Relaxed surfaces of AsV3W13Sn (P4mm)

Miller indices refer to the conventional cell with roughly a = 3.2 Å, c = 28.0 Å. A slab's termination, or an adsorbate's site, needn't be the most stable one. Unless it was free, the lattice is the bulk crystal's, which may come from another functional.

A (001) slab (4 As, 4 Sn, 12 V and 52 W atoms, net moment 0.2 μB), relaxed in r2SCAN with the first 62 atoms held:
72
Lattice="4.5167 0 0 0 4.5167 0 0 0 69.8768" pbc="T T F"
W 2.258 0 11.691
W 0 2.258 11.691
W 0 0 13.25
W 2.258 2.258 13.25
W 2.258 0 14.841
W 0 2.258 14.841
W 0 0 16.379
W 2.258 2.258 16.379
W 2.258 0 17.995
W 0 2.258 17.995
W 0 0 19.472
W 2.258 2.258 19.472
Sn 2.258 0 21.222
Sn 0 2.258 21.222
V 0 0 22.921
V 2.258 2.258 22.921
W 2.258 0 24.325
W 0 2.258 24.325
W 0 0 25.912
W 2.258 2.258 25.912
W 2.258 0 27.48
W 0 2.258 27.48
W 0 0 29.051
W 2.258 2.258 29.051
W 2.258 0 30.621
W 0 2.258 30.621
W 0 0 32.18
W 2.258 2.258 32.18
V 2.258 0 33.645
V 0 2.258 33.645
As 0 0 34.938
As 2.258 2.258 34.938
V 2.258 0 36.233
V 0 2.258 36.233
W 0 0 37.694
W 2.258 2.258 37.694
W 2.258 0 39.259
W 0 2.258 39.259
W 0 0 40.819
W 2.258 2.258 40.819
W 2.258 0 42.409
W 0 2.258 42.409
W 0 0 43.948
W 2.258 2.258 43.948
W 2.258 0 45.564
W 0 2.258 45.564
W 0 0 47.041
W 2.258 2.258 47.041
Sn 2.258 0 48.79
Sn 0 2.258 48.79
V 0 0 50.489
V 2.258 2.258 50.489
W 2.258 0 51.893
W 0 2.258 51.893
W 0 0 53.48
W 2.258 2.258 53.48
W 2.258 0 55.049
W 0 2.258 55.049
W 0 0 56.619
W 2.258 2.258 56.619
W 2.258 0 58.189
W 0 2.258 58.189
As 0 0 7.489
V 2.258 0 8.636
V 0 2.258 8.636
W 0 0 10.148
W 2.258 2.258 10.087
W 2.258 2.258 59.727
W 0 0 59.783
V 2.258 0 61.242
V 0 2.258 61.242
As 2.258 2.258 62.386

A (105) slab (8 As, 8 Sn, 24 V and 104 W atoms), relaxed in r2SCAN with the first 52 atoms held:
144
Lattice="3.1938 0 0 0 63.719 0 0 0 25.7941" pbc="T T F"
V 0 23.062 11.019
V 0 54.922 11.019
W 1.597 13.67 11.115
W 1.597 45.529 11.115
W 0 29.968 11.328
W 0 61.827 11.328
As 0 4.804 11.516
Sn 1.597 20.792 11.55
As 0 36.663 11.516
Sn 1.597 52.652 11.55
W 0 11.493 11.7
W 0 43.353 11.7
W 1.597 27.809 11.923
W 1.597 59.668 11.923
W 0 18.478 12.055
W 0 50.337 12.055
V 1.597 2.885 12.25
V 1.597 34.744 12.25
W 1.597 9.343 12.3
W 1.597 41.203 12.3
W 0 25.651 12.519
W 0 57.511 12.519
W 1.597 16.399 12.696
W 1.597 48.259 12.696
W 0 0.816 12.897
W 0 7.189 12.897
W 0 32.675 12.897
W 0 39.048 12.897
W 1.597 23.477 13.105
W 1.597 55.337 13.105
W 0 14.201 13.268
W 0 46.06 13.268
V 1.597 5.124 13.547
W 1.597 30.526 13.497
V 1.597 36.983 13.547
W 1.597 62.386 13.497
V 0 21.462 13.783
V 0 53.321 13.783
W 1.597 12.069 13.879
W 1.597 43.929 13.879
W 0 28.367 14.092
W 0 60.226 14.092
As 0 3.203 14.28
Sn 1.597 19.191 14.313
As 0 35.063 14.28
Sn 1.597 51.051 14.313
W 0 9.892 14.463
W 0 41.752 14.463
W 1.597 26.208 14.687
W 1.597 58.067 14.687
W 0 16.877 14.818
W 0 48.737 14.818
W 0 10.326 7.593
W 0 42.185 7.593
W 1.597 26.591 7.822
W 1.597 58.45 7.822
V 1.597 8.483 8.033
W 0 17.481 8.002
V 1.597 40.342 8.033
W 0 49.34 8.002
W 1.597 1.731 8.206
W 1.597 33.591 8.206
V 0 24.737 8.267
V 0 56.597 8.267
W 1.597 15.322 8.465
Sn 1.597 22.363 8.451
W 1.597 47.181 8.465
Sn 1.597 54.223 8.451
As 0 6.482 8.601
As 0 38.342 8.601
W 0 31.574 8.661
W 0 63.434 8.661
W 0 13.16 8.958
W 0 45.019 8.958
W 0 19.993 9.19
W 1.597 29.443 9.201
W 0 51.853 9.19
W 1.597 61.303 9.201
V 1.597 4.549 9.403
V 1.597 36.409 9.403
W 1.597 10.99 9.558
W 1.597 42.849 9.558
W 0 27.255 9.775
W 0 59.115 9.775
W 1.597 18.009 9.975
W 1.597 49.868 9.975
W 0 2.413 10.117
W 0 8.787 10.14
W 0 34.273 10.117
W 0 40.646 10.14
W 1.597 25.059 10.374
W 1.597 56.919 10.374
W 0 15.806 10.534
W 0 47.665 10.534
V 1.597 6.713 10.742
V 1.597 38.572 10.742
W 1.597 0.249 10.783
W 1.597 32.108 10.783
W 1.597 7.757 15.014
W 1.597 39.617 15.014
V 1.597 1.299 15.052
V 1.597 33.158 15.052
W 0 24.07 15.231
W 0 55.93 15.231
W 1.597 14.808 15.441
W 1.597 46.667 15.441
W 0 5.592 15.674
W 0 31.088 15.651
W 0 37.451 15.674
W 0 62.948 15.651
W 1.597 21.885 15.865
W 1.597 53.744 15.865
W 0 12.568 16.028
W 0 44.427 16.028
W 1.597 28.897 16.239
W 1.597 60.757 16.239
V 1.597 3.463 16.39
V 1.597 35.322 16.39
W 1.597 10.414 16.597
V 0 19.838 16.63
W 1.597 42.274 16.597
V 0 51.698 16.63
W 0 26.737 16.816
W 0 58.596 16.816
W 0 8.275 17.138
W 0 40.135 17.138
As 0 1.534 17.194
As 0 33.393 17.194
Sn 1.597 17.555 17.386
W 1.597 24.593 17.361
Sn 1.597 49.414 17.386
W 1.597 56.452 17.361
W 1.597 6.27 17.592
W 0 15.117 17.572
W 1.597 38.13 17.592
W 0 46.977 17.572
W 0 22.597 17.807
V 1.597 31.401 17.765
W 0 54.457 17.807
V 1.597 63.261 17.765
W 1.597 13.213 18.029
W 1.597 45.072 18.029
W 0 29.56 18.203
W 0 61.42 18.203

A (102) slab (8 As, 8 Sn, 24 V and 104 W atoms), relaxed in r2SCAN with the first 52 atoms held:
144
Lattice="3.1938 0 0 0 56.5975 0 0 0 27.0578" pbc="T T F"
W 1.597 9.992 11.324
W 1.597 38.291 11.324
W 0 18.065 11.555
W 0 46.364 11.555
V 1.597 25.959 11.745
V 1.597 54.258 11.745
W 0 5.009 11.809
W 0 33.308 11.809
Sn 1.597 13.135 12.052
Sn 1.597 41.434 12.052
V 1.597 0.181 12.329
W 0 21.123 12.264
V 1.597 28.48 12.329
W 0 49.421 12.264
W 0 8.057 12.515
W 0 36.356 12.515
W 1.597 16.158 12.753
W 1.597 44.457 12.753
W 1.597 3.129 13.012
W 0 24.171 12.97
W 1.597 31.428 13.012
W 0 52.47 12.97
W 0 11.071 13.213
W 0 39.369 13.213
W 1.597 19.232 13.465
W 1.597 47.531 13.465
As 0 26.858 13.593
As 0 55.157 13.593
W 1.597 6.198 13.723
W 1.597 34.497 13.723
V 0 14.43 13.991
V 0 42.728 13.991
W 0 1.245 14.215
W 1.597 22.292 14.174
W 0 29.543 14.215
W 1.597 50.591 14.174
W 1.597 9.271 14.435
W 1.597 37.57 14.435
W 0 17.344 14.667
W 0 45.643 14.667
W 0 4.288 14.92
V 1.597 25.238 14.857
W 0 32.587 14.92
V 1.597 53.537 14.857
Sn 1.597 12.414 15.164
Sn 1.597 40.713 15.164
W 0 20.402 15.375
V 1.597 27.759 15.441
W 0 48.7 15.375
V 1.597 56.058 15.441
W 0 7.337 15.626
W 0 35.635 15.626
As 0 0.113 7.298
As 0 28.412 7.298
W 1.597 7.562 7.731
V 0 16.079 7.726
W 1.597 35.86 7.731
V 0 44.378 7.726
W 0 2.589 8.178
W 1.597 23.686 8.189
W 0 30.887 8.178
W 1.597 51.984 8.189
W 1.597 10.659 8.387
W 1.597 38.958 8.387
Sn 1.597 13.84 8.52
V 1.597 26.704 8.509
Sn 1.597 42.139 8.52
V 1.597 55.002 8.509
W 0 5.75 8.735
W 0 18.773 8.653
W 0 34.049 8.735
W 0 47.072 8.653
V 1.597 0.961 9.179
W 0 21.88 9.165
V 1.597 29.26 9.179
W 0 50.179 9.165
W 0 8.782 9.408
W 0 37.08 9.408
W 1.597 16.902 9.646
W 1.597 45.2 9.646
W 0 24.893 9.841
W 0 53.192 9.841
W 1.597 3.859 9.896
W 1.597 32.158 9.896
W 0 11.835 9.958
W 0 40.134 9.958
W 1.597 19.97 10.348
W 1.597 48.269 10.348
As 0 27.563 10.426
As 0 55.862 10.426
W 1.597 6.911 10.64
W 1.597 35.21 10.64
V 0 15.1 10.782
V 0 43.398 10.782
W 0 1.965 11.139
W 1.597 23.006 11.092
W 0 30.264 11.139
W 1.597 51.305 11.092
W 1.597 15.41 15.823
W 1.597 43.709 15.823
W 1.597 2.438 16.078
W 0 23.426 16.073
W 1.597 30.736 16.078
W 0 51.724 16.073
W 0 10.416 16.395
W 0 38.715 16.395
W 1.597 18.488 16.537
W 1.597 46.787 16.537
W 1.597 5.483 16.845
As 0 26.094 16.813
W 1.597 33.782 16.845
As 0 54.393 16.813
V 0 13.596 17.222
V 0 41.895 17.222
W 0 0.577 17.315
W 1.597 21.519 17.274
W 0 28.876 17.315
W 1.597 49.818 17.274
W 1.597 8.55 17.478
W 1.597 36.848 17.478
W 0 16.573 17.741
W 0 44.872 17.741
W 0 3.592 17.997
V 1.597 24.356 18.014
W 0 31.891 17.997
V 1.597 52.655 18.014
W 0 19.61 18.452
V 1.597 27.126 18.544
W 0 47.908 18.452
V 1.597 55.425 18.544
W 0 6.73 18.681
Sn 1.597 11.599 18.689
W 1.597 14.649 18.735
W 0 35.028 18.681
Sn 1.597 39.898 18.689
W 1.597 42.948 18.735
W 1.597 1.812 18.977
W 0 22.734 18.986
W 1.597 30.111 18.977
W 0 51.033 18.986
W 0 9.188 19.371
W 1.597 17.802 19.423
W 0 37.487 19.371
W 1.597 46.101 19.423

A (105) slab (8 As, 8 Sn, 24 V and 104 W atoms, net moment 3.7 μB), relaxed in r2SCAN with the first 52 atoms held:
144
Lattice="3.1938 0 0 0 63.719 0 0 0 25.7951" pbc="T T F"
V 0 8.655 11.02
V 0 40.514 11.02
W 1.597 31.122 11.116
W 1.597 62.981 11.116
W 0 15.56 11.329
W 0 47.42 11.329
As 0 22.256 11.516
As 0 54.115 11.516
Sn 1.597 6.384 11.55
Sn 1.597 38.244 11.55
W 0 28.945 11.7
W 0 60.804 11.7
W 1.597 13.401 11.924
W 1.597 45.26 11.924
W 0 4.07 12.055
W 0 35.93 12.055
V 1.597 20.336 12.25
W 1.597 26.795 12.3
V 1.597 52.196 12.25
W 1.597 58.654 12.3
W 0 11.243 12.519
W 0 43.103 12.519
W 1.597 1.992 12.697
W 1.597 33.851 12.697
W 0 18.268 12.897
W 0 24.641 12.898
W 0 50.127 12.897
W 0 56.5 12.898
W 1.597 9.07 13.106
W 1.597 40.929 13.106
W 0 31.653 13.269
W 0 63.512 13.269
W 1.597 16.119 13.498
V 1.597 22.576 13.547
W 1.597 47.978 13.498
V 1.597 54.435 13.547
V 0 7.054 13.784
V 0 38.913 13.784
W 1.597 29.521 13.879
W 1.597 61.38 13.879
W 0 13.959 14.093
W 0 45.819 14.093
Sn 1.597 4.784 14.314
As 0 20.655 14.28
Sn 1.597 36.643 14.314
As 0 52.514 14.28
W 0 27.344 14.464
W 0 59.204 14.464
W 1.597 11.8 14.687
W 1.597 43.66 14.687
W 0 2.469 14.819
W 0 34.329 14.819
W 0 21.261 7.603
W 0 59.638 7.594
W 1.597 12.179 7.815
W 1.597 44.042 7.823
W 0 3.077 8.003
W 1.597 19.234 8.034
W 0 34.889 8.002
V 1.597 57.795 8.033
V 1.597 25.916 8.154
W 1.597 51.042 8.206
V 0 10.323 8.261
V 0 42.188 8.268
Sn 1.597 7.954 8.445
W 1.597 0.914 8.466
W 1.597 32.768 8.456
Sn 1.597 39.811 8.456
As 0 23.9 8.588
As 0 55.794 8.601
W 0 17.141 8.676
W 0 49.026 8.661
W 0 30.585 9.011
W 0 62.472 8.958
W 0 5.584 9.186
W 1.597 14.991 9.198
W 0 37.446 9.2
W 1.597 46.895 9.201
V 1.597 21.907 9.352
V 1.597 53.861 9.404
W 1.597 28.433 9.567
W 1.597 60.301 9.559
W 0 12.845 9.772
W 0 44.707 9.776
W 1.597 3.601 9.977
W 1.597 35.459 9.968
W 0 51.725 10.117
W 0 58.098 10.14
W 0 19.829 10.153
W 0 26.278 10.152
W 1.597 10.654 10.376
W 1.597 42.511 10.374
W 0 1.398 10.535
W 0 33.251 10.534
V 1.597 24.179 10.706
V 1.597 56.024 10.742
W 1.597 17.702 10.756
W 1.597 49.56 10.783
W 1.597 25.205 15.04
W 1.597 57.069 15.015
V 1.597 18.737 15.088
V 1.597 50.61 15.052
W 0 9.671 15.233
W 0 41.522 15.232
W 1.597 0.4 15.441
W 1.597 32.26 15.439
W 0 16.638 15.644
W 0 23.078 15.641
W 0 48.54 15.652
W 0 54.903 15.674
W 1.597 7.483 15.868
W 1.597 39.337 15.865
W 0 30.024 16.031
W 0 61.879 16.029
W 1.597 14.506 16.228
W 1.597 46.349 16.24
V 1.597 21.004 16.438
V 1.597 52.774 16.391
V 0 5.431 16.631
W 1.597 27.905 16.599
V 0 37.295 16.633
W 1.597 59.725 16.598
W 0 12.355 16.772
W 0 44.189 16.817
W 0 25.754 17.123
W 0 57.587 17.139
As 0 19.017 17.209
As 0 50.845 17.195
Sn 1.597 3.146 17.383
W 1.597 10.205 17.363
Sn 1.597 35.012 17.388
W 1.597 42.045 17.361
W 0 0.709 17.572
W 0 32.579 17.572
W 1.597 55.582 17.592
V 1.597 17.01 17.651
W 0 8.217 17.805
W 1.597 23.669 17.765
W 0 40.048 17.807
V 1.597 48.853 17.765
W 1.597 30.672 18.031
W 1.597 62.524 18.029
W 0 21.647 18.191
W 0 47.012 18.204

A (104) slab (8 As, 8 Sn, 24 V and 104 W atoms), relaxed in r2SCAN with the first 56 atoms held:
144
Lattice="3.1938 0 0 0 60.7692 0 0 0 26.2767" pbc="T T F"
W 0 2.502 11.004
W 0 32.887 11.004
W 1.597 21.605 11.056
W 1.597 51.989 11.056
Sn 1.597 14.584 11.323
Sn 1.597 44.968 11.323
W 1.597 7.451 11.538
W 1.597 37.836 11.538
W 0 26.54 11.583
W 0 56.925 11.583
V 1.597 0.505 11.839
W 0 19.51 11.846
V 1.597 30.889 11.839
W 0 49.895 11.846
W 0 12.325 12.036
W 0 42.709 12.036
W 0 5.337 12.318
W 0 35.721 12.318
W 1.597 24.454 12.377
W 1.597 54.839 12.377
W 1.597 17.399 12.628
W 1.597 47.784 12.628
As 0 29.043 12.743
As 0 59.428 12.743
W 1.597 10.313 12.864
W 1.597 40.698 12.864
W 1.597 3.25 13.111
W 1.597 33.635 13.111
W 0 22.358 13.166
W 0 52.743 13.166
V 0 15.453 13.486
V 0 45.838 13.486
W 0 8.176 13.634
V 1.597 27.199 13.649
W 0 38.56 13.634
V 1.597 57.583 13.649
W 0 1.159 13.902
W 0 31.544 13.902
W 1.597 20.262 13.954
W 1.597 50.647 13.954
Sn 1.597 13.241 14.221
Sn 1.597 43.625 14.221
W 1.597 6.109 14.436
W 1.597 36.493 14.436
W 0 25.197 14.481
W 0 55.582 14.481
W 0 18.168 14.744
V 1.597 29.547 14.737
W 0 48.552 14.744
V 1.597 59.931 14.737
W 0 10.982 14.934
W 0 41.367 14.934
W 0 3.994 15.216
W 0 34.378 15.216
W 1.597 23.112 15.275
W 1.597 53.496 15.275
W 0 24.926 7.608
W 0 55.31 7.608
V 0 18.231 7.785
V 1.597 29.743 7.82
V 0 48.615 7.785
V 1.597 60.128 7.82
W 0 10.963 8.092
Sn 1.597 15.852 8.068
W 0 41.347 8.092
Sn 1.597 46.236 8.068
W 1.597 22.941 8.237
W 1.597 53.326 8.237
W 0 3.803 8.314
W 0 34.188 8.314
W 1.597 8.849 8.749
W 1.597 39.234 8.749
W 0 27.84 8.771
W 0 58.225 8.771
V 1.597 2.005 8.931
V 1.597 32.39 8.931
W 0 13.581 9.045
W 0 20.857 8.97
W 0 43.966 9.045
W 0 51.242 8.97
W 0 6.734 9.429
W 0 37.119 9.429
W 1.597 25.75 9.488
W 1.597 56.134 9.488
As 0 0.076 9.73
As 0 30.46 9.73
W 1.597 18.747 9.755
W 1.597 49.132 9.755
W 1.597 11.671 10.006
W 1.597 42.055 10.006
W 1.597 4.635 10.225
W 1.597 35.02 10.225
W 0 23.676 10.31
W 0 54.061 10.31
V 0 16.778 10.532
V 0 47.163 10.532
V 1.597 28.544 10.641
V 1.597 58.928 10.641
W 0 9.522 10.761
W 0 39.906 10.761
W 1.597 16.064 15.488
W 1.597 46.449 15.488
W 1.597 8.968 15.744
As 0 27.691 15.71
W 1.597 39.353 15.744
As 0 58.076 15.71
W 1.597 1.905 15.964
W 1.597 32.29 15.964
W 0 21.01 16.068
W 0 51.395 16.068
W 0 6.79 16.528
V 0 14.073 16.495
W 0 37.175 16.528
V 0 44.458 16.495
V 1.597 25.841 16.56
V 1.597 56.226 16.56
W 1.597 18.919 16.821
W 0 30.188 16.823
W 1.597 49.304 16.821
W 0 60.573 16.823
W 1.597 4.695 17.29
W 1.597 35.08 17.29
W 0 23.82 17.381
W 0 54.205 17.381
Sn 1.597 11.858 17.466
W 0 16.846 17.518
Sn 1.597 42.242 17.466
W 0 47.23 17.518
V 1.597 28.089 17.749
V 1.597 58.474 17.749
W 0 9.46 17.848
W 0 39.844 17.848
W 0 2.613 18.028
W 1.597 21.837 17.96
W 0 32.997 18.028
W 1.597 52.222 17.96
W 1.597 14.831 18.152
W 1.597 45.215 18.152
W 1.597 7.609 18.461
W 1.597 37.993 18.461
As 0 26.154 18.601
As 0 56.539 18.601
W 1.597 0.646 18.666
W 1.597 31.031 18.666

A (205) slab (8 As, 8 Sn, 24 V and 104 W atoms, net moment 7.7 μB), relaxed in r2SCAN with the first 53 atoms held:
144
Lattice="3.1938 0 0 0 57.4028 0 0 0 27.0231" pbc="T T F"
W 0 22.603 11.323
W 1.597 39.797 11.315
As 0 0.001 11.427
W 1.597 17.62 11.542
W 0 34.795 11.529
W 0 12.515 11.726
V 1.597 29.947 11.787
W 1.597 52.813 11.76
W 1.597 7.622 11.972
W 0 47.846 11.984
W 0 2.649 12.194
W 0 25.609 12.193
Sn 1.597 42.896 12.213
W 1.597 20.651 12.42
W 0 37.801 12.4
W 1.597 32.853 12.629
V 1.597 55.718 12.601
V 0 15.827 12.685
W 1.597 10.651 12.849
W 0 50.86 12.857
As 0 28.259 12.961
W 0 5.65 13.063
W 1.597 45.877 13.076
V 1.597 0.801 13.321
W 1.597 23.667 13.294
W 0 40.772 13.26
W 0 18.7 13.518
W 1.597 35.879 13.505
Sn 1.597 13.751 13.747
W 0 30.906 13.728
W 0 53.866 13.727
W 0 8.655 13.933
W 1.597 48.908 13.954
V 1.597 26.572 14.135
W 1.597 3.707 14.163
V 0 44.084 14.219
W 0 21.715 14.391
W 1.597 38.909 14.383
As 0 56.516 14.495
W 1.597 16.731 14.61
W 0 33.907 14.597
W 0 11.626 14.794
W 1.597 51.925 14.828
V 1.597 29.058 14.855
W 1.597 6.733 15.039
W 0 46.957 15.051
W 0 1.76 15.262
W 0 24.72 15.261
Sn 1.597 42.008 15.281
W 1.597 19.762 15.488
W 0 36.912 15.467
W 1.597 31.965 15.697
V 1.597 54.83 15.669
Sn 1.597 15.48 7.398
W 1.597 37.576 7.597
W 0 32.662 7.806
W 0 55.621 7.868
W 0 10.507 7.998
V 1.597 28.214 8.003
W 1.597 50.629 8.037
V 0 46.068 8.094
As 0 0.969 8.271
W 1.597 5.4 8.283
W 1.597 40.625 8.418
W 0 23.409 8.473
W 0 35.715 8.491
W 0 13.233 8.569
W 1.597 18.356 8.653
V 1.597 30.985 8.7
Sn 1.597 43.807 8.721
W 1.597 53.732 8.707
W 1.597 8.571 8.927
W 0 48.794 8.959
W 0 3.533 9.127
W 0 26.456 9.206
W 0 38.696 9.338
W 1.597 21.545 9.37
V 0 16.729 9.532
V 1.597 56.612 9.463
W 1.597 33.778 9.58
W 1.597 11.537 9.813
As 0 29.202 9.78
W 0 51.764 9.791
W 0 6.546 9.987
W 1.597 46.787 10.024
W 0 41.712 10.051
W 1.597 24.529 10.228
V 1.597 1.701 10.253
W 0 19.585 10.437
W 1.597 36.77 10.469
Sn 1.597 14.629 10.591
W 0 31.807 10.673
W 0 54.748 10.687
W 0 9.532 10.87
W 1.597 49.799 10.918
V 1.597 27.451 10.968
W 1.597 4.586 11.127
V 0 44.924 11.053
V 0 14.891 15.773
W 1.597 9.756 15.907
W 0 49.962 15.891
W 0 4.77 16.1
As 0 27.374 16.096
W 1.597 44.956 16.114
W 1.597 22.8 16.323
W 0 39.945 16.393
W 0 17.831 16.541
V 1.597 57.309 16.492
W 1.597 34.977 16.588
W 0 30.012 16.831
W 0 52.93 16.772
W 0 7.727 16.999
W 1.597 47.983 17.013
Sn 1.597 12.84 17.092
W 1.597 2.846 17.197
V 1.597 25.68 17.212
W 0 20.841 17.443
W 1.597 38.014 17.381
V 0 43.065 17.403
W 1.597 15.885 17.649
W 0 32.995 17.64
As 0 55.569 17.739
W 0 10.566 17.934
W 1.597 50.952 17.861
W 1.597 5.786 18.082
V 1.597 28.088 18.053
W 0 46.014 18.052
W 0 0.972 18.254
W 0 23.815 18.32
W 1.597 18.882 18.524
W 1.597 31.146 18.538
W 0 36.12 18.478
V 1.597 53.78 18.625
W 1.597 8.82 18.802
Sn 1.597 40.974 18.758
W 0 49.128 18.767
W 1.597 44.086 18.909
W 0 3.92 18.977
V 0 14.357 19.041
W 1.597 21.941 19.184
As 0 26.297 19.184
W 0 38.531 19.308
W 0 17.045 19.428
V 1.597 56.698 19.445

A (103) slab (8 As, 8 Sn, 24 V and 104 W atoms), relaxed in r2SCAN with the first 60 atoms held:
144
Lattice="3.1938 0 0 0 58.372 0 0 0 26.7101" pbc="T T F"
W 1.597 3.558 11.237
W 1.597 32.744 11.237
W 0 8.512 11.268
Sn 1.597 13.61 11.349
As 0 28.139 11.327
W 0 37.697 11.268
Sn 1.597 42.796 11.349
As 0 57.325 11.327
W 0 18.564 11.38
W 1.597 23.537 11.418
W 0 47.75 11.38
W 1.597 52.723 11.418
W 0 1.556 12.232
W 0 30.742 12.232
W 1.597 6.534 12.271
W 0 11.433 12.283
W 1.597 35.72 12.271
W 0 40.619 12.283
W 1.597 16.541 12.368
W 0 21.529 12.411
V 1.597 26.393 12.411
W 1.597 45.727 12.368
W 0 50.715 12.411
V 1.597 55.579 12.411
W 0 4.507 13.257
W 1.597 9.513 13.307
V 1.597 28.838 13.26
W 0 33.693 13.257
W 1.597 38.699 13.307
V 1.597 58.024 13.26
V 0 14.69 13.415
W 1.597 19.521 13.404
W 0 24.485 13.438
V 0 43.876 13.415
W 1.597 48.707 13.404
W 0 53.671 13.438
W 1.597 2.51 14.254
W 0 7.463 14.285
As 0 27.09 14.344
W 1.597 31.696 14.254
W 0 36.649 14.285
As 0 56.276 14.344
Sn 1.597 12.561 14.366
W 0 17.516 14.397
W 1.597 22.488 14.435
Sn 1.597 41.747 14.366
W 0 46.702 14.397
W 1.597 51.674 14.435
W 0 0.508 15.248
W 0 29.694 15.248
W 1.597 5.486 15.288
W 0 10.385 15.3
W 1.597 34.672 15.288
W 0 39.571 15.3
W 1.597 15.492 15.385
W 0 20.48 15.428
V 1.597 25.345 15.428
W 1.597 44.678 15.385
W 0 49.666 15.428
V 1.597 54.531 15.428
V 0 16.85 7.464
V 0 46.036 7.464
W 1.597 21.531 7.592
W 1.597 50.717 7.592
W 0 26.545 7.677
W 0 55.731 7.677
Sn 1.597 14.526 7.987
Sn 1.597 43.712 7.987
As 0 0.082 8.225
As 0 29.268 8.225
W 0 19.645 8.4
W 1.597 24.613 8.419
W 0 48.831 8.4
W 1.597 53.799 8.419
W 1.597 4.518 8.454
W 0 9.664 8.47
W 1.597 33.704 8.454
W 0 38.85 8.47
W 0 2.608 9.203
W 0 12.362 9.181
W 0 31.794 9.203
W 0 41.548 9.181
W 1.597 7.66 9.282
V 1.597 27.449 9.325
W 1.597 36.846 9.282
V 1.597 56.635 9.325
W 1.597 17.593 9.376
W 0 22.584 9.394
W 1.597 46.779 9.376
W 0 51.77 9.394
V 1.597 0.715 10.24
W 0 5.577 10.222
V 1.597 29.901 10.24
W 0 34.763 10.222
W 1.597 10.577 10.329
V 0 15.715 10.345
W 1.597 39.763 10.329
V 0 44.901 10.345
W 1.597 20.564 10.413
W 0 25.523 10.447
W 1.597 49.75 10.413
W 0 54.709 10.447
W 0 3.458 16.244
W 0 32.644 16.244
W 1.597 8.457 16.306
W 1.597 37.643 16.306
W 1.597 18.468 16.419
W 0 23.413 16.44
V 1.597 27.778 16.382
W 1.597 47.654 16.419
W 0 52.599 16.44
V 1.597 56.964 16.382
V 0 13.604 16.549
V 0 42.79 16.549
W 1.597 1.471 17.251
W 0 6.364 17.293
W 1.597 30.657 17.251
W 0 35.55 17.293
W 0 16.482 17.38
W 1.597 21.391 17.435
W 0 45.668 17.38
W 1.597 50.577 17.435
As 0 25.981 17.463
As 0 55.167 17.463
Sn 1.597 11.502 17.745
Sn 1.597 40.688 17.745
W 1.597 14.534 18.131
W 1.597 43.72 18.131
W 0 19.516 18.242
W 0 28.699 18.18
W 0 48.702 18.242
W 0 57.885 18.18
W 1.597 4.369 18.276
W 0 9.149 18.348
W 1.597 33.555 18.276
W 0 38.335 18.348
V 1.597 24.2 18.403
V 1.597 53.386 18.403
W 0 2.463 19.072
W 1.597 7.366 19.147
W 0 31.649 19.072
W 1.597 36.552 19.147
V 1.597 26.868 19.291
V 1.597 56.053 19.291
